Relaxed point defects in Ag (Fm-3m)

Each is one defect in a periodic cell, named by the atoms that it adds and removes. Nearby atoms may have rearranged, and its site needn't be the most stable one. Unless it was free, the lattice is the bulk crystal's, which may come from another functional.

One Ag vacancy (Ag47), relaxed in r2SCAN:
47
Lattice="-4.1052 8.2103 4.1052 8.2103 -4.1052 4.1052 2.0526 8.2103 -6.1577" pbc="T T T"
Ag 2.052 6.184 -4.131
Ag 6.16 4.105 -2.054
Ag 0.006 6.166 -2.06
Ag 4.096 6.162 -2.061
Ag 2.056 8.214 -2.059
Ag 0.005 10.256 -2.059
Ag -0.026 14.394 -2.051
Ag 2.044 4.097 -2.049
Ag 2.021 2.022 0.001
Ag 6.17 2.056 -0.006
Ag -0.002 4.102 0.001
Ag 4.105 4.105 0
Ag 8.242 4.106 -0.031
Ag 2.053 6.158 0
Ag 6.168 6.152 -0.008
Ag 0 8.21 0
Ag 4.114 8.221 0.005
Ag 2.059 10.27 0.009
Ag -0.01 12.322 -0.004
Ag 2.027 -0.001 2.027
Ag -0.001 2.027 2.027
Ag 4.099 2.046 2.044
Ag 2.044 4.095 2.047
Ag 4.105 -2.053 2.053
Ag 6.167 -0.006 2.057
Ag -2.053 4.105 2.053
Ag 6.158 4.105 2.053
Ag -0.01 6.164 2.061
Ag 4.105 6.158 2.053
Ag -2.084 8.209 2.084
Ag 2.053 8.21 2.053
Ag 6.16 8.213 2.052
Ag -0.013 10.259 2.059
Ag 4.136 10.294 2.051
Ag 6.184 -2.078 4.104
Ag 4.105 0 4.105
Ag 2.053 2.053 4.105
Ag 6.152 2.059 4.112
Ag 0 4.105 4.105
Ag 4.101 4.101 4.111
Ag 6.152 6.149 4.113
Ag 2.062 6.153 4.113
Ag -0.003 8.21 4.107
Ag 4.113 8.219 4.101
Ag 4.106 2.078 6.184
Ag 2.078 4.106 6.183
Ag 4.105 6.131 6.184
